Relaxed surfaces of RbN6Zr2Sc3 (P-3m1)

Miller indices refer to the conventional cell with roughly a = 3.2 Å, c = 17.2 Å. A slab's termination, or an adsorbate's site, needn't be the most stable one. Unless it was free, the lattice is the bulk crystal's, which may come from another functional.

A (0001) slab (12 N, 2 Rb, 6 Sc and 4 Zr atoms), relaxed in r2SCAN:
24
Lattice="3.249 0 0 0 5.6275 0 0 0 33.0531" pbc="T T F"
Rb 0 0.08 8.194
N 1.625 4.717 10.233
N 0 1.848 10.286
Zr 0 3.736 11.179
Zr 1.625 0.949 11.269
N 1.625 2.819 12.674
N 0 5.622 12.7
Sc 1.625 4.685 13.938
Sc 0 1.88 13.956
N 1.625 0.943 15.242
N 0 3.747 15.245
Sc 1.625 2.815 16.53
Sc 0 5.626 16.524
N 0 1.871 17.811
N 1.625 4.694 17.808
Sc 1.625 0.933 19.097
Sc 0 3.756 19.116
N 1.625 2.819 20.353
N 0 5.622 20.379
Zr 0 1.865 21.784
Zr 1.625 4.705 21.874
N 1.625 0.966 22.767
N 0 3.724 22.82
Rb 1.625 2.734 24.859

A (01-13) slab (60 N, 10 Rb, 30 Sc and 20 Zr atoms), relaxed in r2SCAN:
120
Lattice="6.498 0 0 -1.6245 19.1176 0 0 0 28.523" pbc="T T F"
Rb 1.627 0.122 7.082
Sc 0 8.068 8.187
N 1.484 9.359 8.444
N 5.015 9.359 8.437
Sc 3.249 10.648 8.628
Rb 3.257 17.62 8.584
Sc 0 10.889 8.716
N 0.022 1.502 8.814
N 3.225 1.515 8.803
N 1.638 12.346 8.852
N 4.861 12.344 8.866
Zr 3.25 13.868 9.106
Zr 0 13.977 9.099
N 1.646 15.269 9.261
N 4.853 15.265 9.253
Zr 1.621 2.647 9.442
Zr 4.876 2.59 9.385
N 0.001 4.381 9.822
N 3.245 4.375 9.835
Sc 1.661 5.77 10.193
Sc 4.836 5.757 10.185
N 0 7.392 10.19
N 3.248 7.339 10.502
Sc 1.672 8.855 10.556
Sc 4.825 8.853 10.559
N 3.25 10.46 10.786
N -0.002 10.545 10.87
Sc 1.624 12.007 11.078
Sc 4.873 12.005 11.073
N 3.247 13.626 11.208
N 0.002 13.659 11.196
Rb -1.598 19.06 11.333
Rb 1.595 19.053 11.32
Zr 1.623 15.416 11.38
Zr 4.877 15.415 11.389
N 1.624 2.437 11.538
N 4.873 2.426 11.511
N 0.003 16.651 11.822
N 3.248 16.673 11.786
Zr -0.008 3.717 12.007
Zr 3.257 3.689 12.013
N 1.606 5.463 12.296
N 4.889 5.453 12.295
Sc -0.003 7.007 12.617
Sc 3.251 7.005 12.591
N 1.607 8.586 12.843
N 4.892 8.584 12.832
Sc 0.003 10.145 13.031
Sc 3.244 10.151 13.06
N 1.638 11.749 13.245
N 4.862 11.758 13.267
Sc -0.002 13.361 13.486
Sc 3.25 13.355 13.485
N 1.627 14.896 13.728
N 4.872 14.897 13.685
Zr 0.001 16.654 13.939
Zr 3.249 16.66 13.926
N -0.003 3.682 14.158
N 3.252 3.686 14.154
Rb 1.625 1.242 14.261
Rb 4.874 1.242 14.261
N 1.628 17.921 14.365
N 4.871 17.916 14.369
Zr 1.624 4.948 14.584
Zr 4.873 4.943 14.597
N -0.003 6.706 14.795
N 3.251 6.705 14.838
Sc 1.626 8.241 15.037
Sc 4.872 8.247 15.038
N 3.26 9.844 15.256
N -0.013 9.853 15.278
Sc 1.621 11.458 15.492
Sc 4.879 11.451 15.463
N 0.018 13.016 15.679
N 3.231 13.019 15.691
Sc 1.627 14.595 15.906
Sc 4.872 14.597 15.932
N 0.018 16.139 16.227
N 3.233 16.15 16.228
Zr 1.633 17.886 16.516
Zr 4.866 17.913 16.51
N 4.875 4.93 16.737
N 1.621 4.951 16.701
N 1.625 0.048 16.985
N 4.874 0.059 17.012
Zr 0.001 6.186 17.143
Zr 3.246 6.187 17.134
Rb 0.029 2.549 17.203
Rb 3.222 2.542 17.19
N 1.622 7.943 17.327
N 4.875 7.976 17.315
Sc 0 9.596 17.445
Sc 3.249 9.597 17.45
N 1.626 11.058 17.653
N 4.873 11.142 17.737
Sc -0.048 12.748 17.967
Sc 3.297 12.75 17.964
N 4.875 14.263 18.021
N 1.625 14.21 18.333
Sc -0.037 15.832 18.33
Sc 3.287 15.845 18.338
N 1.623 17.221 18.701
N 4.877 17.227 18.688
Zr 0.003 18.956 19.081
Zr 3.247 19.012 19.138
N -0.021 6.334 19.262
N 3.269 6.337 19.27
Zr 1.625 7.625 19.424
Zr 4.873 7.734 19.417
N 0.024 0.97 19.72
N 3.227 0.982 19.709
N -0.014 9.256 19.671
N 3.262 9.258 19.657
Sc 1.624 10.714 19.807
Rb 4.866 3.983 19.939
Sc 4.874 10.955 19.895
N 0.14 12.244 20.079
N 3.108 12.243 20.085
Sc 1.625 13.535 20.336
Rb 1.622 2.363 21.441

A (01-12) slab (24 N, 4 Rb, 12 Sc and 8 Zr atoms), relaxed in r2SCAN with the first 22 atoms held:
48
Lattice="3.249 0 0 0 18.0526 0 0 0 28.9148" pbc="T T F"
Sc 1.625 7.748 12.141
Zr 0 16.104 12.361
N 0 9.266 12.631
N 1.625 17.336 12.944
Rb 0 1.754 13.121
Sc 1.625 10.781 13.121
N 1.625 4.225 13.297
N 0 12.295 13.611
Zr 0 5.457 13.88
Sc 1.625 13.813 14.1
N 1.625 7.123 14.32
N 0 15.315 14.594
Sc 0 8.625 14.815
Zr 1.625 16.982 15.035
N 1.625 10.143 15.304
N 0 0.16 15.618
Rb 1.625 2.631 15.794
Sc 0 11.658 15.794
N 0 5.102 15.971
N 1.625 13.173 16.284
Zr 1.625 6.334 16.554
Sc 0 14.69 16.774
N 1.625 2.995 7.765
Zr 0 3.993 8.374
N 1.625 5.668 9.147
Rb 1.625 1.052 9.435
Sc 0 6.957 9.63
N 1.625 8.563 10.14
N 0 3.379 10.477
Sc 0 9.926 10.576
Zr 1.625 4.557 11.126
N 1.625 11.534 11.088
Sc 0 12.92 11.533
N 0 6.287 11.706
N 1.625 14.555 11.95
N 0 7.883 16.965
N 1.625 16.151 17.208
Sc 1.625 9.518 17.382
N 0 10.904 17.827
Zr 0 17.882 17.789
Sc 1.625 12.512 18.339
N 1.625 1.007 18.438
N 0 13.875 18.775
Sc 1.625 15.482 19.284
Rb 0 3.333 19.479
N 0 16.77 19.768
Zr 1.625 0.393 20.541
N 0 1.39 21.15
